Relaxed structures: Pnma NdRhO3(100) on R-3c Al2O3(11-23)

2 cells of NdRhO3(100) on 2 of Al2O3(11-23), with [001] along [01-1-1]; the film is strained by +2.8% and −5.0% in the plane and +1.7% along its normal. The learned potential PET-MAD placed the film on the substrate, for up to three pairs of terminations. DFT then relaxed up to 6 Å on each side of the interface, with the rest of the substrate held and the rest of the film rigid, and the same atoms of each slab alone.

The interface (64 Al, 32 Nd, 192 O and 32 Rh atoms), relaxed in r2SCAN+rVV10:
320
Lattice="5.1145 0 0 -0.7048 15.8492 0 0 0 53.76" pbc="T T F"
Al 4.416 0.338 6.872
O 2.74 0.616 6.881
Al 1.506 8.262 6.872
O -0.17 8.541 6.881
O 3.431 3.357 7.041
O 0.522 11.281 7.041
O 4.097 5.739 7.066
O 1.187 13.664 7.066
O 1.076 3.881 7.152
Al 2.481 4.957 7.226
O 3.28 11.805 7.152
Al -0.429 12.882 7.226
O 1.599 6.601 7.298
O 3.804 14.526 7.298
O 0.41 1.463 7.379
Al 2.046 2.3 7.366
O 2.614 9.388 7.379
Al 4.251 10.224 7.366
Al 4.71 4.222 8.057
Al 4.776 6.993 8.08
Al 1.8 12.147 8.057
Al 1.866 14.917 8.08
O 2.776 4.918 9.05
O -0.134 12.842 9.05
Al 0.255 1.388 9.239
O 2.009 2.165 9.208
O 3.492 7.645 9.188
Al 2.459 9.313 9.239
O 4.213 10.089 9.208
O 0.582 15.57 9.188
O 3.901 0.231 9.312
O 0.991 8.155 9.312
O 0.283 5.72 9.354
Al 2.025 6.515 9.432
O 2.488 13.644 9.354
Al 4.23 14.44 9.432
O 4.568 3.009 9.527
O 1.658 10.933 9.527
Al 2.791 3.528 10.195
Al -0.119 11.452 10.195
Al 2.469 0.737 10.424
Al 4.674 8.662 10.424
O 0.639 1.24 11.088
O 2.844 9.165 11.088
O 1.324 4.016 11.246
Al 0.209 5.634 11.247
O 1.999 6.443 11.246
O 3.529 11.941 11.246
Al 2.414 13.559 11.247
O 4.204 14.368 11.246
O 3.206 2.07 11.48
Al -0.119 2.879 11.479
O 3.881 4.497 11.48
O 0.296 9.994 11.48
Al 2.086 10.804 11.479
O 0.971 12.421 11.48
O 4.556 7.27 11.649
O 1.647 15.195 11.649
Al 2.766 7.768 12.287
Al -0.143 15.693 12.287
Al 2.439 5.013 12.52
Al -0.471 12.938 12.52
O 0.649 5.512 13.158
O 2.853 13.436 13.158
O 4.233 0.361 13.327
Al 3.119 1.978 13.328
O 4.909 2.788 13.327
O 1.324 8.285 13.327
Al 0.209 9.903 13.328
O 1.999 10.712 13.327
O 1.676 0.841 13.561
O 3.206 6.339 13.561
Al -0.119 7.148 13.56
O 3.881 8.766 13.561
O 0.296 14.263 13.561
Al 2.086 15.073 13.56
O 2.352 3.615 13.73
O 4.556 11.539 13.73
Al 0.561 4.113 14.368
Al 2.766 12.037 14.368
Al 0.234 1.358 14.6
Al 2.439 9.283 14.6
O 3.558 1.856 15.238
O 0.649 9.781 15.238
O 4.233 4.63 15.407
Al 3.119 6.247 15.408
O -0.206 7.057 15.407
O 1.324 12.554 15.407
Al 0.209 14.172 15.408
O 1.999 14.981 15.407
O 1.001 2.683 15.641
Al 2.791 3.493 15.641
O 1.676 5.11 15.641
O 3.206 10.608 15.641
Al -0.119 11.417 15.641
O 3.881 13.035 15.641
O 2.351 7.884 15.81
O -0.558 15.808 15.81
Al 3.471 0.457 16.448
Al 0.561 8.382 16.448
Al 0.234 5.627 16.681
Al 2.439 13.552 16.681
O 3.558 6.125 17.319
O 0.649 14.05 17.319
O 2.029 0.974 17.488
Al 0.914 2.592 17.489
O 2.704 3.401 17.488
O 4.234 8.899 17.488
Al 3.119 10.516 17.489
O -0.206 11.326 17.488
O 1.003 6.963 17.702
Al 2.796 7.769 17.722
O 1.675 9.391 17.705
O 3.216 14.887 17.73
Al -0.11 15.694 17.727
O 4.594 1.451 17.772
O 0.14 4.2 17.902
O 2.359 12.162 17.867
Al 3.46 4.733 18.546
Al 0.54 12.647 18.514
Al 0.215 9.864 18.748
Al 3.156 1.984 18.861
O 3.56 10.393 19.418
O 1.373 2.456 19.534
O 2.017 5.263 19.527
Al 0.937 6.882 19.543
O 4.241 13.173 19.542
O 2.694 7.724 19.556
Al 3.151 14.782 19.564
O -0.209 15.604 19.637
O 4.6 5.765 19.738
O 0.991 11.22 19.714
Al 2.796 12.034 19.691
Al 0.566 4.135 19.82
O 1.692 13.697 19.77
O 3.911 3.3 19.899
O 0.157 8.52 19.967
O 3.072 0.579 20.093
Al 1.135 1.086 20.709
Al 3.228 6.373 20.781
Al 3.413 9.085 20.756
Al 0.363 14.21 20.899
O 1.372 6.735 21.457
Al 1.046 11.057 21.503
O 2.648 11.892 21.457
O 3.635 14.504 21.512
O 0.52 4.104 21.637
O 1.951 9.476 21.737
O 4.791 1.572 21.83
O 3.903 7.665 21.836
Al 3.947 3.412 21.929
Al 0.541 8.304 21.855
Al 3.564 0.212 22.008
O 3.173 5.02 21.954
O 0.322 12.731 22.011
O 1.06 15.669 22.015
O -0.379 10.061 22.078
Al 3.719 12.853 22.313
Al 1.537 5.256 22.441
O 2.431 2.556 22.902
O 0.42 7.833 23.657
O 4.399 3.785 23.82
O 3.508 15.573 23.757
O 3.66 12.237 23.953
Nd 0.42 1.772 24.137
O 1.79 5.58 24.256
Nd 4.531 9.856 24.359
Rh 2.668 3.544 24.77
Rh 1.954 7.672 24.833
O 1.489 13.764 24.812
O 2.362 9.723 25.002
Rh 1.984 11.866 24.986
Rh 2.003 15.704 24.993
Nd 4.637 5.762 25.12
O 3.358 1.762 25.275
Nd 4.39 13.904 25.366
O 0.933 0.265 26.038
O 0.882 3.263 25.985
O 0.315 11.341 26.018
O 0.514 8.236 26.092
O 3.167 7.263 26.545
O 3.326 4.255 26.598
O 2.847 12.088 26.758
O 2.737 15.318 26.771
Nd 1.931 9.748 27.34
Nd 2.326 1.876 27.362
O 0.276 5.787 27.422
Rh -0.138 3.797 27.744
O -0.168 13.726 27.658
Rh 4.763 7.704 27.783
Rh 4.555 11.703 27.801
Rh 4.411 15.736 27.826
O 4.163 9.688 27.989
O 4.559 1.822 28.05
Nd 2.463 5.749 28.236
Nd 2.059 13.693 28.316
O 1.509 3.43 28.938
O 1.112 11.324 28.946
O 1.647 0.253 28.974
O 1.297 8.15 28.953
O 4.043 4.118 29.634
O 3.872 7.431 29.639
O 3.691 12.043 29.634
O 3.52 15.355 29.639
Nd 0.063 1.81 30.291
Nd -0.29 9.735 30.291
O 1.761 5.76 30.549
O 1.409 13.684 30.549
Rh 2.358 3.798 30.763
Rh 2.182 7.762 30.764
Rh 2.006 11.723 30.763
Rh 1.829 15.687 30.764
O 2.957 1.839 30.979
O 2.604 9.763 30.979
Nd 4.654 5.788 31.234
Nd 4.302 13.713 31.234
O 0.844 0.168 31.885
O 0.677 3.472 31.897
O 0.491 8.093 31.885
O 0.325 11.397 31.897
O 3.22 4.13 32.603
O 3.063 7.433 32.588
O 2.867 12.055 32.603
O 2.71 15.357 32.588
Nd 2.273 1.826 33.252
Nd 1.921 9.751 33.252
O 0.224 5.801 33.508
O -0.129 13.725 33.508
Rh 4.913 3.8 33.722
Rh 4.741 7.76 33.725
Rh 4.561 11.725 33.722
Rh 4.389 15.685 33.725
O 4.495 1.797 33.938
O 4.143 9.722 33.938
Nd 2.444 5.772 34.196
Nd 2.091 13.697 34.196
O 1.492 3.47 34.846
O 1.14 11.395 34.846
O 1.659 0.158 34.856
O 1.306 8.083 34.856
O 4.043 4.118 35.555
O 3.872 7.431 35.56
O 3.691 12.043 35.555
O 3.52 15.355 35.56
Nd 0.063 1.81 36.212
Nd -0.29 9.735 36.212
O 1.761 5.76 36.47
O 1.409 13.684 36.47
Rh 2.358 3.798 36.684
Rh 2.182 7.762 36.685
Rh 2.006 11.723 36.684
Rh 1.829 15.687 36.685
O 2.957 1.839 36.9
O 2.604 9.763 36.9
Nd 4.654 5.788 37.155
Nd 4.302 13.713 37.155
O 0.844 0.168 37.806
O 0.677 3.472 37.818
O 0.491 8.093 37.806
O 0.325 11.397 37.818
O 3.22 4.13 38.524
O 3.063 7.433 38.509
O 2.867 12.055 38.524
O 2.71 15.357 38.509
Nd 2.273 1.826 39.173
Nd 1.921 9.751 39.173
O 0.224 5.801 39.429
O -0.129 13.725 39.429
Rh 4.913 3.8 39.643
Rh 4.741 7.76 39.646
Rh 4.561 11.725 39.643
Rh 4.389 15.685 39.646
O 4.495 1.797 39.859
O 4.143 9.722 39.859
Nd 2.444 5.772 40.117
Nd 2.091 13.697 40.117
O 1.659 0.158 40.777
O 1.492 3.47 40.767
O 1.306 8.083 40.777
O 1.14 11.395 40.767
O 4.043 4.118 41.476
O 3.872 7.431 41.481
O 3.691 12.043 41.476
O 3.52 15.355 41.481
Nd 0.046 1.794 42.198
Nd -0.307 9.719 42.198
O 1.83 5.766 42.412
O 1.477 13.691 42.412
Rh 2.182 7.787 42.631
Rh 1.829 15.712 42.631
Rh 2.377 3.785 42.664
Rh 2.025 11.71 42.664
O 2.922 1.843 43.015
O 2.57 9.767 43.015
Nd 4.704 5.778 43.1
Nd 4.352 13.702 43.1
O 0.652 3.536 43.707
O 0.299 11.461 43.707
O 0.925 0.283 43.839
O 0.573 8.208 43.839
O 3.096 7.162 44.276
O 2.743 15.086 44.276
O 3.233 4.151 44.494
O 2.88 12.075 44.494
Rh 4.75 0.037 45.484
Nd 2.313 1.885 45.483
Rh -0.081 3.831 45.533
Rh 4.398 7.961 45.484
Nd 1.961 9.81 45.483
Rh -0.434 11.756 45.533
O -0.032 5.913 45.638
O -0.385 13.838 45.638
O 4.847 1.893 45.915
O 4.494 9.817 45.915
Nd 2.309 5.792 46.153
Nd 1.956 13.717 46.153
O 1.469 3.702 46.745
O 1.117 11.627 46.745
O 3.167 0.046 46.754
O 2.814 7.97 46.754

The strained slab of Pnma NdRhO3(100) alone (32 Nd, 96 O and 32 Rh atoms), relaxed in r2SCAN+rVV10:
160
Lattice="5.1145 0 0 -0.7048 15.8492 0 0 0 38.4" pbc="T T F"
O 0.203 7.726 7.743
O 3.997 4.002 7.838
O 3.655 11.929 7.814
O 3.486 15.605 7.853
Nd 5.008 1.904 8.408
O 1.958 5.794 8.527
Nd 4.615 9.827 8.454
O 1.518 13.721 8.681
Rh 2.066 11.81 8.943
Rh 2.392 3.921 8.962
Nd 4.611 5.887 9.049
Rh 1.808 7.656 8.997
O 2.389 9.722 9.004
Rh 1.893 15.664 8.972
O 2.828 1.883 9.051
Nd 4.336 13.778 9.081
O 0.759 0.298 10.021
O 0.62 3.449 10.039
O 0.283 11.384 10.042
O 0.433 8.4 10.196
O 3.09 7.27 10.579
O 3.072 4.133 10.81
O 2.744 12.14 10.771
O 2.514 15.466 10.824
Nd 2.14 1.871 11.37
Nd 1.848 9.864 11.394
O 0.113 5.847 11.455
O -0.297 13.778 11.483
Rh 4.805 3.856 11.793
Rh 4.633 7.782 11.825
Rh 4.442 11.781 11.799
Rh 4.251 15.738 11.796
O 4.394 1.853 12.016
O 4.061 9.761 12.026
Nd 2.302 5.828 12.278
Nd 1.902 13.749 12.301
O 1.476 0.284 12.992
O 1.332 3.453 12.975
O 1.173 8.218 12.971
O 0.98 11.398 12.967
O 3.901 4.166 13.65
O 3.548 12.091 13.65
O 3.729 7.479 13.655
O 3.377 15.403 13.655
Nd -0.08 1.858 14.307
Nd -0.432 9.783 14.307
O 1.619 5.808 14.565
O 1.266 13.732 14.565
Rh 2.216 3.846 14.779
Rh 2.039 7.81 14.78
Rh 1.863 11.771 14.779
Rh 1.687 15.735 14.78
O 2.814 1.887 14.994
O 2.462 9.811 14.994
Nd 4.512 5.836 15.25
Nd 4.159 13.761 15.25
O 0.701 0.216 15.901
O 0.535 3.52 15.913
O 0.349 8.141 15.901
O 0.182 11.445 15.913
O 3.077 4.178 16.619
O 2.92 7.481 16.604
O 2.725 12.103 16.619
O 2.568 15.405 16.604
Nd 2.131 1.874 17.268
Nd 1.778 9.799 17.268
O 0.081 5.849 17.523
O -0.271 13.773 17.523
Rh 4.771 3.848 17.738
Rh 4.599 7.808 17.741
Rh 4.419 11.773 17.738
Rh 4.246 15.733 17.741
O 4.352 1.845 17.954
O 4 9.77 17.954
Nd 2.301 5.821 18.212
Nd 1.949 13.745 18.212
O 1.516 0.207 18.872
O 1.35 3.518 18.862
O 1.164 8.131 18.872
O 0.997 11.443 18.862
O 3.901 4.166 19.571
O 3.729 7.479 19.576
O 3.548 12.091 19.571
O 3.377 15.403 19.576
Nd -0.08 1.858 20.228
Nd -0.432 9.783 20.228
O 1.619 5.808 20.486
O 1.266 13.732 20.486
Rh 2.216 3.846 20.7
Rh 2.039 7.81 20.701
Rh 1.863 11.771 20.7
Rh 1.687 15.735 20.701
O 2.814 1.887 20.915
O 2.462 9.811 20.915
Nd 4.512 5.836 21.171
Nd 4.159 13.761 21.171
O 0.701 0.216 21.822
O 0.535 3.52 21.834
O 0.349 8.141 21.822
O 0.182 11.445 21.834
O 3.077 4.178 22.54
O 2.92 7.481 22.525
O 2.725 12.103 22.54
O 2.568 15.405 22.525
Nd 2.131 1.874 23.189
Nd 1.778 9.799 23.189
O 0.081 5.849 23.444
O -0.271 13.773 23.444
Rh 4.771 3.848 23.659
Rh 4.599 7.808 23.662
Rh 4.419 11.773 23.659
Rh 4.246 15.733 23.662
O 4.352 1.845 23.875
O 4 9.77 23.875
Nd 2.301 5.821 24.133
Nd 1.949 13.745 24.133
O 1.516 0.207 24.793
O 1.35 3.518 24.783
O 1.164 8.131 24.793
O 0.997 11.443 24.783
O 3.901 4.166 25.492
O 3.729 7.479 25.497
O 3.548 12.091 25.492
O 3.377 15.403 25.497
Nd 5.018 1.842 26.214
Nd 4.665 9.767 26.214
O 1.687 5.814 26.428
O 1.335 13.739 26.428
Rh 2.039 7.835 26.647
Rh 1.687 15.76 26.647
Rh 2.235 3.834 26.68
Rh 1.882 11.758 26.68
O 2.78 1.891 27.031
O 2.427 9.815 27.031
Nd 4.562 5.826 27.116
Nd 4.209 13.75 27.116
O 0.509 3.584 27.723
O 0.157 11.509 27.723
O 0.783 0.331 27.855
O 0.43 8.256 27.855
O 2.953 7.21 28.292
O 2.601 15.134 28.292
O 3.09 4.199 28.51
O 2.738 12.124 28.51
Rh 4.608 0.085 29.5
Nd 2.171 1.933 29.498
Rh 4.891 3.879 29.549
Rh 4.256 8.009 29.5
Nd 1.819 9.858 29.498
Rh 4.538 11.804 29.549
O -0.175 5.961 29.653
O -0.527 13.886 29.653
O 4.704 1.941 29.931
O 4.352 9.865 29.931
Nd 2.166 5.84 30.169
Nd 1.814 13.765 30.169
O 3.024 0.094 30.77
O 1.327 3.75 30.761
O 2.672 8.019 30.77
O 0.974 11.675 30.761

The interface (64 Al, 32 Nd, 192 O and 32 Rh atoms), relaxed in r2SCAN+rVV10:
320
Lattice="5.1145 0 0 -0.7048 15.8492 0 0 0 53.76" pbc="T T F"
Al 4.416 0.338 6.834
O 2.74 0.616 6.844
Al 1.506 8.262 6.834
O -0.17 8.541 6.844
O 3.431 3.357 7.004
O 4.097 5.739 7.028
O 0.522 11.281 7.004
O 1.187 13.664 7.028
O 1.076 3.881 7.115
O 3.28 11.805 7.115
Al 2.481 4.957 7.188
Al -0.429 12.882 7.188
O 0.41 1.463 7.341
Al 2.046 2.3 7.329
O 1.599 6.601 7.261
O 2.614 9.388 7.341
Al 4.251 10.224 7.329
O 3.804 14.526 7.261
Al 4.71 4.222 8.019
Al 4.776 6.993 8.042
Al 1.8 12.147 8.019
Al 1.866 14.917 8.042
O 2.776 4.918 9.012
O -0.134 12.842 9.012
O 3.492 7.645 9.15
O 0.582 15.57 9.15
Al 0.255 1.388 9.202
O 2.009 2.165 9.17
Al 2.459 9.313 9.202
O 4.213 10.089 9.17
O 3.901 0.231 9.275
O 0.283 5.72 9.316
O 0.991 8.155 9.275
O 2.488 13.644 9.316
Al 2.025 6.515 9.395
Al 4.23 14.44 9.395
O 4.568 3.009 9.489
O 1.658 10.933 9.489
Al 2.791 3.528 10.157
Al -0.119 11.452 10.157
Al 2.469 0.737 10.386
Al 4.674 8.662 10.386
O 0.639 1.24 11.051
O 2.844 9.165 11.051
O 1.324 4.016 11.209
Al 0.209 5.634 11.209
O 1.999 6.443 11.209
O 3.529 11.941 11.209
Al 2.414 13.559 11.209
O 4.204 14.368 11.209
O 3.206 2.07 11.443
Al -0.119 2.879 11.442
O 3.881 4.497 11.443
O 0.296 9.994 11.443
Al 2.086 10.804 11.442
O 0.971 12.421 11.443
O 4.556 7.27 11.612
O 1.647 15.195 11.612
Al 2.766 7.768 12.249
Al -0.143 15.693 12.249
Al 2.439 5.013 12.482
Al -0.471 12.938 12.482
O 0.649 5.512 13.12
O 2.853 13.436 13.12
O 4.233 0.361 13.289
Al 3.119 1.978 13.29
O 4.909 2.788 13.289
O 1.324 8.285 13.289
Al 0.209 9.903 13.29
O 1.999 10.712 13.289
O 1.676 0.841 13.523
O 3.206 6.339 13.523
Al -0.119 7.148 13.522
O 3.881 8.766 13.523
O 0.296 14.263 13.523
Al 2.086 15.073 13.522
O 2.352 3.615 13.692
O 4.556 11.539 13.692
Al 0.561 4.113 14.33
Al 2.766 12.037 14.33
Al 0.234 1.358 14.563
Al 2.439 9.283 14.563
O 3.558 1.856 15.201
O 0.649 9.781 15.201
O 4.233 4.63 15.37
Al 3.119 6.247 15.37
O -0.206 7.057 15.37
O 1.324 12.554 15.37
Al 0.209 14.172 15.37
O 1.999 14.981 15.37
O 1.001 2.683 15.604
Al 2.791 3.493 15.603
O 1.676 5.11 15.604
O 3.206 10.608 15.604
Al -0.119 11.417 15.603
O 3.881 13.035 15.604
O 2.351 7.884 15.773
O -0.558 15.808 15.773
Al 3.471 0.457 16.411
Al 0.561 8.382 16.411
Al 0.234 5.627 16.643
Al 2.439 13.552 16.643
O 3.558 6.125 17.281
O 0.649 14.05 17.281
O 2.029 0.974 17.45
Al 0.914 2.592 17.451
O 2.704 3.401 17.45
O 4.234 8.899 17.45
Al 3.119 10.516 17.451
O -0.206 11.326 17.45
O 4.594 1.466 17.698
O 0.993 6.94 17.694
Al 2.781 7.781 17.701
O 1.672 9.374 17.669
O 3.231 14.89 17.685
Al -0.101 15.691 17.709
O 2.376 12.148 17.816
O 0.155 4.23 17.885
Al 3.436 4.734 18.515
Al 0.582 12.643 18.466
Al 3.134 1.937 18.748
Al 0.209 9.857 18.727
O 1.38 2.457 19.441
O 3.571 10.391 19.412
Al 0.856 6.928 19.532
O 2.618 7.745 19.546
O 4.288 13.171 19.49
Al 3.225 14.793 19.537
O 2.015 5.264 19.65
O 1.06 11.182 19.649
O -0.129 15.608 19.579
Al 2.845 12.06 19.676
O 1.774 13.658 19.692
O 3.845 3.309 19.773
Al 0.551 4.077 19.75
O 4.541 5.768 19.776
O 3.149 0.57 19.965
O 0.152 8.529 19.978
Al 3.127 6.471 20.728
Al 1.358 1.079 20.774
Al 0.465 14.22 20.814
Al 3.439 9.178 20.862
Al 1.059 11.057 21.405
O 0.308 4.02 21.532
O 2.719 11.894 21.499
O 3.722 14.571 21.498
Al 3.821 3.117 21.604
O 1.365 6.721 21.616
O 4.966 1.604 21.685
O 3.884 7.611 21.798
O 0.383 12.677 21.804
Al 3.644 0.339 21.919
O 1.93 9.471 21.893
O 1.209 15.444 21.889
Al 0.433 8.332 22.007
O -0.393 10.082 22.005
O 2.547 1.922 22.115
Al 3.836 12.945 22.252
Al 1.177 5.18 22.459
O 2.81 4.449 22.668
O 4.774 0.261 23.726
O 0.196 4.886 23.886
O 0.046 8.229 23.886
O 4.319 12.784 23.934
Nd 0.974 2.433 23.973
Nd 0.419 10.468 24.369
O 2.789 6.506 24.69
Rh 3.432 4.609 24.752
O 2.202 14.425 24.788
O 3.889 2.556 24.865
Rh 3.27 8.429 24.868
Rh 3.344 0.544 24.952
O 3.398 10.527 25.059
Rh 2.75 12.544 25.057
Nd -0.029 14.574 25.21
Nd 0.582 6.562 25.403
O 1.561 1.047 25.93
O 1.692 4.086 25.907
O 1.486 8.912 26.013
O 1.083 12.014 26.066
O 4.126 4.933 26.64
O 4.117 0.268 26.746
O 3.944 8.133 26.702
O 3.639 12.854 26.793
Nd 3.1 2.616 27.202
Nd 2.756 10.497 27.344
O 0.589 14.493 27.542
O 1.092 6.553 27.706
Rh 0.746 0.642 27.764
Rh 0.681 4.522 27.76
Rh 0.497 8.523 27.8
Rh 0.229 12.465 27.794
O 0.191 2.573 27.993
O -0.13 10.46 27.992
Nd 3.314 6.465 28.281
Nd 2.805 14.468 28.291
O 2.416 1.021 28.926
O 2.332 4.129 28.919
O 1.909 12.087 28.939
O 2.101 8.945 28.979
O 5.03 0.258 29.626
O 4.849 4.87 29.621
O 4.678 8.183 29.626
O 4.496 12.795 29.621
Nd 0.869 2.562 30.278
Nd 0.516 10.487 30.278
O 2.567 6.512 30.536
O 2.215 14.436 30.536
Rh 3.164 4.55 30.75
Rh 2.812 12.475 30.75
Rh 3.34 0.59 30.751
Rh 2.987 8.514 30.751
O 3.763 2.591 30.965
O 3.41 10.515 30.965
Nd 0.345 6.54 31.221
Nd -0.007 14.465 31.221
O 1.65 0.92 31.872
O 1.483 4.224 31.884
O 1.297 8.845 31.872
O 1.131 12.149 31.884
O 4.221 0.26 32.575
O 4.025 4.882 32.59
O 3.869 8.185 32.575
O 3.673 12.807 32.59
Nd 3.079 2.578 33.239
Nd 2.726 10.503 33.239
O 1.029 6.553 33.494
O 0.677 14.477 33.494
Rh 0.785 0.587 33.712
Rh 0.605 4.552 33.708
Rh 0.432 8.512 33.712
Rh 0.252 12.477 33.708
O 0.186 2.549 33.924
O -0.166 10.474 33.924
Nd 3.249 6.525 34.183
Nd 2.897 14.449 34.183
O 2.465 0.911 34.842
O 2.298 4.222 34.833
O 2.112 8.835 34.842
O 1.945 12.147 34.833
O 5.03 0.258 35.547
O 4.849 4.87 35.542
O 4.678 8.183 35.547
O 4.496 12.795 35.542
Nd 0.869 2.562 36.199
Nd 0.516 10.487 36.199
O 2.567 6.512 36.457
O 2.215 14.436 36.457
Rh 3.34 0.59 36.672
Rh 3.164 4.55 36.671
Rh 2.987 8.514 36.672
Rh 2.812 12.475 36.671
O 3.763 2.591 36.886
O 3.41 10.515 36.886
Nd 0.345 6.54 37.142
Nd -0.007 14.465 37.142
O 1.65 0.92 37.793
O 1.483 4.224 37.805
O 1.297 8.845 37.793
O 1.131 12.149 37.805
O 4.221 0.26 38.496
O 4.025 4.882 38.511
O 3.869 8.185 38.496
O 3.673 12.807 38.511
Nd 3.079 2.578 39.16
Nd 2.726 10.503 39.16
O 1.029 6.553 39.415
O 0.677 14.477 39.415
Rh 0.785 0.587 39.633
Rh 0.605 4.552 39.629
Rh 0.432 8.512 39.633
Rh 0.252 12.477 39.629
O 0.186 2.549 39.846
O -0.166 10.474 39.846
Nd 3.249 6.525 40.104
Nd 2.897 14.449 40.104
O 2.465 0.911 40.763
O 2.298 4.222 40.754
O 2.112 8.835 40.763
O 1.945 12.147 40.754
O 5.03 0.258 41.468
O 4.849 4.87 41.463
O 4.678 8.183 41.468
O 4.496 12.795 41.463
Nd 0.829 2.56 42.156
Nd 0.477 10.485 42.156
O 2.647 6.518 42.427
O 2.294 14.443 42.427
Rh 3.187 4.542 42.65
Rh 2.834 12.466 42.65
Rh 3.365 0.602 42.652
Rh 3.013 8.526 42.652
O 3.715 2.594 42.988
O 3.362 10.519 42.988
Nd 0.361 6.541 43.089
Nd 0.009 14.465 43.089
O 1.661 0.898 43.673
O 1.463 4.285 43.657
O 1.308 8.823 43.673
O 1.111 12.21 43.657
O 4.306 0.222 44.441
O 3.954 8.147 44.441
O 4.095 4.924 44.46
O 3.743 12.849 44.46
Nd 3.251 2.611 45.438
Nd 2.899 10.535 45.438
Rh 1.003 0.658 45.523
Rh 0.826 4.485 45.506
O 0.995 6.54 45.523
Rh 0.651 8.583 45.523
Rh 0.473 12.409 45.506
O 0.643 14.465 45.523
O 0.469 2.548 45.811
O 0.116 10.473 45.811
Nd 3.238 6.58 46.134
Nd 2.886 14.505 46.134
O 2.529 0.731 46.718
O 2.353 4.456 46.697
O 2.177 8.656 46.718
O 2.001 12.38 46.697

The strained slab of Pnma NdRhO3(100) alone (32 Nd, 96 O and 32 Rh atoms), relaxed in r2SCAN+rVV10:
160
Lattice="5.1145 0 0 -0.7048 15.8492 0 0 0 38.4" pbc="T T F"
O 0.167 0.498 7.822
O 0.006 4.743 7.813
O -0.186 8.423 7.822
O -0.347 12.668 7.813
Nd 0.984 2.646 8.362
Nd 0.632 10.57 8.362
O 2.952 6.547 8.682
O 2.599 14.472 8.681
O 3.811 2.612 8.834
O 3.458 10.536 8.833
Rh 3.689 0.564 8.949
Rh 3.521 4.654 8.933
Rh 3.337 8.489 8.949
Rh 3.169 12.578 8.933
Nd 0.665 6.612 9.063
Nd 0.313 14.537 9.063
O 1.836 1.037 9.994
O 1.705 4.176 10.019
O 1.483 8.961 9.994
O 1.352 12.101 10.019
O 4.298 0.338 10.798
O 4.155 4.912 10.78
O 3.945 8.262 10.798
O 3.803 12.836 10.78
Nd 3.205 2.615 11.3
Nd 2.853 10.539 11.3
O 1.123 6.591 11.462
O 0.77 14.516 11.462
Rh 0.914 0.627 11.769
Rh 0.75 4.586 11.77
Rh 0.562 8.551 11.769
Rh 0.398 12.511 11.77
O 0.334 2.588 11.963
O -0.019 10.513 11.963
Nd 3.321 6.543 12.27
Nd 2.968 14.468 12.27
O 2.4 4.173 12.936
O 2.048 12.098 12.936
O 2.544 1.046 12.956
O 2.191 8.971 12.956
O 0.027 0.288 13.62
O -0.155 4.9 13.614
O -0.326 8.213 13.62
O -0.507 12.825 13.614
Nd 0.98 2.592 14.271
Nd 0.627 10.517 14.271
O 2.678 6.542 14.53
O 2.326 14.466 14.53
Rh 3.451 0.62 14.745
Rh 3.275 4.58 14.743
Rh 3.099 8.544 14.745
Rh 2.923 12.505 14.743
O 3.874 2.62 14.959
O 3.521 10.545 14.959
Nd 0.456 6.57 15.215
Nd 0.104 14.495 15.215
O 1.761 0.95 15.866
O 1.594 4.254 15.878
O 1.408 8.875 15.866
O 1.242 12.179 15.878
O 4.332 0.29 16.569
O 4.136 4.912 16.584
O 3.98 8.215 16.569
O 3.784 12.837 16.584
Nd 3.19 2.608 17.233
Nd 2.837 10.533 17.233
O 1.141 6.583 17.488
O 0.788 14.507 17.488
Rh 0.896 0.617 17.706
Rh 0.716 4.582 17.702
Rh 0.543 8.542 17.706
Rh 0.363 12.507 17.702
O 0.297 2.579 17.918
O -0.055 10.504 17.918
Nd 3.361 6.554 18.177
Nd 3.008 14.479 18.177
O 2.576 0.941 18.836
O 2.409 4.252 18.826
O 2.223 8.865 18.836
O 2.056 12.177 18.826
O 0.027 0.288 19.541
O -0.155 4.9 19.536
O -0.326 8.213 19.541
O -0.507 12.825 19.536
Nd 0.98 2.592 20.192
Nd 0.627 10.517 20.192
O 2.678 6.542 20.451
O 2.326 14.466 20.451
Rh 3.451 0.62 20.666
Rh 3.275 4.58 20.665
Rh 3.099 8.544 20.666
Rh 2.923 12.505 20.665
O 3.874 2.62 20.88
O 3.521 10.545 20.88
Nd 0.456 6.57 21.136
Nd 0.104 14.495 21.136
O 1.761 0.95 21.787
O 1.594 4.254 21.799
O 1.408 8.875 21.787
O 1.242 12.179 21.799
O 4.332 0.29 22.49
O 4.136 4.912 22.505
O 3.98 8.215 22.49
O 3.784 12.837 22.505
Nd 3.19 2.608 23.154
Nd 2.837 10.533 23.154
O 1.141 6.583 23.409
O 0.788 14.507 23.409
Rh 0.896 0.617 23.627
Rh 0.716 4.582 23.623
Rh 0.543 8.542 23.627
Rh 0.363 12.507 23.623
O 0.297 2.579 23.839
O -0.055 10.504 23.839
Nd 3.361 6.554 24.098
Nd 3.008 14.479 24.098
O 2.409 4.252 24.747
O 2.056 12.177 24.747
O 2.576 0.941 24.757
O 2.223 8.865 24.757
O 0.027 0.288 25.462
O -0.155 4.9 25.457
O -0.326 8.213 25.462
O -0.507 12.825 25.457
Nd 0.941 2.59 26.15
Nd 0.588 10.514 26.15
O 2.758 6.548 26.421
O 2.405 14.473 26.421
Rh 3.476 0.631 26.646
Rh 3.298 4.572 26.644
Rh 3.124 8.556 26.646
Rh 2.945 12.496 26.644
O 3.826 2.624 26.982
O 3.473 10.549 26.982
Nd 0.472 6.57 27.083
Nd 0.12 14.495 27.083
O 1.772 0.928 27.667
O 1.574 4.315 27.651
O 1.419 8.853 27.667
O 1.222 12.24 27.651
O 4.418 0.252 28.434
O 4.065 8.177 28.434
O 4.206 4.954 28.454
O 3.854 12.879 28.454
Nd 3.362 2.641 29.432
Nd 3.01 10.565 29.432
Rh 1.114 0.688 29.517
Rh 0.937 4.515 29.5
O 1.106 6.57 29.517
Rh 0.762 8.613 29.517
Rh 0.584 12.439 29.5
O 0.754 14.495 29.517
O 0.58 2.578 29.805
O 0.227 10.503 29.805
Nd 3.349 6.61 30.128
Nd 2.997 14.535 30.128
O 2.64 0.761 30.712
O 2.464 4.486 30.691
O 2.288 8.685 30.712
O 2.112 12.41 30.691
